Relaxed structures: Fm-3m YP(100) on P21/c Co2Al9(001)

5 cells of YP(100) on 2 of Co2Al9(001), with [01-3] along [110]; the film is strained by −1.9% and −3.3% in the plane and +0.6% along its normal. The learned potential PET-MAD placed the film on the substrate, for up to three pairs of terminations. DFT then relaxed up to 6 Å on each side of the interface, with the rest of the substrate held and the rest of the film rigid, and the same atoms of each slab alone.

The interface (54 Al, 12 Co, 25 P and 25 Y atoms), relaxed in r2SCAN+rVV10:
116
Lattice="6.127 6.2156 0 -6.127 6.2156 0 0 0 38.4" pbc="T T F"
Al -0.085 0.466 6.987
Al -0.085 6.682 6.987
Al -1.37 3.06 7.067
Al -3.649 7.984 7.095
Al 2.478 7.984 7.095
Al -1.37 9.276 7.067
Al 1.151 4.339 7.162
Al 1.151 10.555 7.162
Al -2.509 5.468 7.542
Al 3.618 5.468 7.542
Co 0.536 2.356 8.382
Co 0.536 8.572 8.382
Al -1.591 7.575 9.121
Al 4.536 7.575 9.121
Al -4.653 6.437 9.156
Al 1.474 6.437 9.156
Al 2.643 3.346 9.32
Al -0.476 4.42 9.337
Al 2.643 9.562 9.32
Al -0.476 10.636 9.337
Co -2.551 5.492 9.967
Co 3.576 5.492 9.967
Al 0.484 2.414 10.916
Al 0.484 8.63 10.916
Al -0.775 6.21 11.329
Al 5.352 6.21 11.329
Al -3.18 7.426 11.322
Al 2.947 7.426 11.322
Al -4.502 4.986 11.376
Al 1.625 4.986 11.376
Al -2.048 3.813 11.671
Al -2.048 10.029 11.671
Co -5.146 6.946 12.712
Co 0.981 6.946 12.712
Al -1.101 1.789 13.285
Al 1.88 2.875 13.298
Al -1.107 8.009 13.26
Al 1.885 9.087 13.296
Al -0.007 4.912 13.615
Al -3.044 5.986 13.571
Al 3.086 5.991 13.567
Al -0.007 11.11 13.601
Co -2.105 3.834 14.134
Co -2.121 10.042 14.111
Al -5.192 6.909 15.165
Al 0.937 6.924 15.154
Al -4.098 4.327 15.518
Al 2.038 4.308 15.538
Al -2.768 8.112 15.488
Al 3.383 8.127 15.489
Al -0.374 9.291 15.523
Al -0.331 3.089 15.551
Al 4.519 5.518 15.848
Al -1.591 5.524 15.882
Co 1.413 8.621 16.866
Co 1.433 2.359 17.024
Al -0.678 1.252 17.429
Al -3.714 6.379 17.479
Al 2.399 6.548 17.512
Al -0.553 7.473 17.538
Al -2.715 3.408 17.721
Al 0.457 4.523 17.74
Al -2.543 9.629 17.652
Al 0.407 10.624 17.728
Co -1.64 5.478 18.328
Co 4.456 5.514 18.3
P 1.405 2.55 19.414
P 3.931 7.343 19.684
P -3.39 4.958 19.854
P 0.019 6.121 19.91
P -1.09 10.038 19.86
Y 1.372 8.619 19.978
Y -5.818 6.249 20.196
Y -2.324 7.528 20.213
Y -1.042 3.581 20.32
Y 2.521 4.964 20.257
P 1.396 8.663 22.825
Y -3.502 4.932 22.934
P -5.944 6.198 22.925
Y 0.144 6.194 22.937
P -2.303 7.451 22.936
Y -1.049 9.931 22.929
P -1.054 3.673 22.991
P 2.599 4.937 22.962
Y 3.835 7.409 22.979
Y 1.396 2.456 23.078
P 1.391 2.456 25.789
Y -1.06 3.699 25.789
P -3.511 4.942 25.789
Y 2.616 4.942 25.789
Y -5.962 6.185 25.789
P 0.165 6.185 25.789
Y -2.286 7.428 25.789
P 3.841 7.428 25.789
Y 1.391 8.671 25.789
P -1.06 9.915 25.789
Y 1.389 2.46 28.642
P -1.058 3.704 28.622
Y -3.512 4.946 28.642
P 2.618 4.947 28.622
P -5.96 6.19 28.622
Y 0.164 6.189 28.642
P -2.284 7.433 28.622
Y 3.84 7.432 28.642
P 1.392 8.676 28.622
Y -1.061 9.918 28.642
Y -1.061 3.704 31.394
Y 2.615 4.947 31.394
Y -5.962 6.19 31.394
Y -2.286 7.434 31.394
Y 1.39 8.677 31.394
P 1.39 2.461 31.52
P -3.512 4.947 31.52
P 0.164 6.191 31.52
P 3.84 7.434 31.52
P -1.061 9.92 31.52

The strained slab of Fm-3m YP(100) alone (25 P and 25 Y atoms), relaxed in r2SCAN+rVV10:
50
Lattice="6.127 6.2156 0 -6.127 6.2156 0 0 0 25.6" pbc="T T F"
P 1.399 2.432 7.07
P -3.503 4.918 7.07
P 0.173 6.161 7.07
P 3.85 7.404 7.07
P -1.052 9.891 7.07
Y -1.053 3.675 7.196
Y 2.623 4.918 7.196
Y -5.955 6.161 7.196
Y -2.278 7.404 7.196
Y 1.398 8.647 7.196
Y 1.397 2.431 9.944
Y -3.504 4.917 9.944
Y 0.172 6.16 9.944
Y 3.848 7.403 9.944
Y -1.053 9.889 9.944
P -1.054 3.675 9.966
P 2.622 4.918 9.966
P -5.956 6.161 9.966
P -2.28 7.404 9.966
P 1.396 8.647 9.966
P 1.399 2.432 12.799
Y -1.052 3.675 12.799
P -3.503 4.919 12.799
Y 2.624 4.919 12.799
Y -5.953 6.162 12.799
P 0.174 6.162 12.799
Y -2.277 7.405 12.799
P 3.85 7.405 12.799
Y 1.399 8.648 12.799
P -1.052 9.891 12.799
P -1.05 3.68 15.631
P 2.626 4.923 15.631
P -5.952 6.166 15.631
P -2.275 7.41 15.631
P 1.401 8.653 15.631
Y 1.398 2.436 15.652
Y -3.504 4.922 15.652
Y 0.173 6.165 15.652
Y 3.849 7.409 15.652
Y -1.053 9.895 15.652
Y -1.052 3.68 18.404
Y 2.624 4.924 18.404
Y -5.954 6.167 18.404
Y -2.278 7.41 18.404
Y 1.398 8.653 18.404
P 1.398 2.438 18.53
P -3.504 4.924 18.53
P 0.173 6.167 18.53
P 3.849 7.41 18.53
P -1.053 9.896 18.53

The interface (54 Al, 12 Co, 25 P and 25 Y atoms), relaxed in r2SCAN+rVV10:
116
Lattice="6.127 6.2156 0 -6.127 6.2156 0 0 0 38.4" pbc="T T F"
Co 0.541 2.336 6.642
Co 0.541 8.552 6.642
Al -4.22 6.771 6.833
Al 1.907 6.771 6.833
Al -1.216 7.142 6.779
Al 4.911 7.142 6.779
Al 2.31 3.698 7.066
Al -0.872 4.049 7.074
Al 2.31 9.914 7.066
Al -0.873 10.265 7.074
Co -2.526 5.516 7.851
Co 3.601 5.516 7.851
Al 0.497 2.427 8.925
Al 0.497 8.642 8.925
Al -4.465 5.065 9.342
Al 1.662 5.065 9.342
Al -0.796 6.162 9.299
Al 5.331 6.162 9.299
Al -3.129 7.463 9.266
Al 2.998 7.463 9.266
Al -2.103 3.788 9.629
Al -2.103 10.004 9.629
Co -5.141 6.945 10.66
Co 0.986 6.945 10.66
Al -1.112 1.821 11.175
Al 1.908 2.89 11.214
Al -1.112 8.037 11.175
Al 1.908 9.106 11.214
Al -0.02 4.902 11.536
Al -3.037 5.996 11.527
Al 3.09 5.996 11.527
Al -0.02 11.118 11.536
Co -2.125 3.838 12.07
Co -2.125 10.053 12.07
Al -5.183 6.904 13.106
Al 0.886 6.92 13.154
Al -0.374 3.073 13.435
Al 3.351 8.077 13.438
Al -2.755 8.159 13.383
Al -4.037 4.248 13.486
Al 1.995 4.316 13.451
Al -0.298 9.338 13.459
Al -1.599 5.482 13.839
Al 4.442 5.49 13.852
Co 1.386 2.389 14.807
Co 1.327 8.657 15.2
Al -0.891 7.551 15.302
Al -0.622 1.26 15.393
Al 2.384 6.381 15.448
Al -3.621 6.611 15.418
Al 0.49 11.083 15.423
Al -2.454 3.285 15.628
Al 3.33 3.392 15.732
Al 0.411 4.388 15.693
Co 4.476 5.432 16.375
Co -1.653 5.489 16.369
Al -0.629 9.513 17.146
Al 1.302 2.287 17.199
Al -3.73 4.873 17.332
Al 0.38 6.449 17.266
Al 3.943 7.479 17.428
Al 2.588 4.955 17.917
Al -2.267 7.393 17.853
Al -1.053 3.732 17.972
Al 0.107 12.273 17.99
Al 1.685 8.64 18.126
Y 1.412 2.399 20.292
P 2.678 4.891 20.323
P -2.252 7.356 20.293
P -1.033 3.696 20.36
P -5.967 6.121 20.398
Y 0.226 6.158 20.43
Y -1.014 9.837 20.397
Y -3.51 4.891 20.458
Y 3.868 7.403 20.502
P 1.433 8.627 20.504
P 1.419 2.409 23.159
P -3.479 4.904 23.225
P 0.196 6.136 23.209
Y -2.262 7.388 23.249
P 3.875 7.382 23.245
P -1.038 9.864 23.196
Y -1.023 3.655 23.266
Y 2.641 4.885 23.256
Y -5.931 6.141 23.265
Y 1.418 8.627 23.3
Y 1.42 2.41 26.085
P -1.031 3.653 26.085
Y -3.482 4.896 26.085
P 2.645 4.896 26.085
P -5.933 6.139 26.085
Y 0.194 6.139 26.085
P -2.256 7.382 26.085
Y 3.871 7.382 26.085
P 1.42 8.626 26.085
Y -1.031 9.869 26.085
P 1.422 2.415 28.918
Y -1.032 3.657 28.938
P -3.48 4.901 28.918
Y 2.644 4.9 28.938
Y -5.934 6.143 28.938
P 0.196 6.144 28.918
Y -2.257 7.386 28.938
P 3.872 7.387 28.918
Y 1.419 8.629 28.938
P -1.029 9.873 28.918
Y 1.419 2.415 31.691
Y -3.482 4.901 31.691
Y 0.194 6.144 31.691
Y 3.87 7.387 31.691
Y -1.032 9.874 31.691
P -1.032 3.658 31.817
P 2.644 4.901 31.817
P -5.934 6.145 31.817
P -2.257 7.388 31.817
P 1.419 8.631 31.817
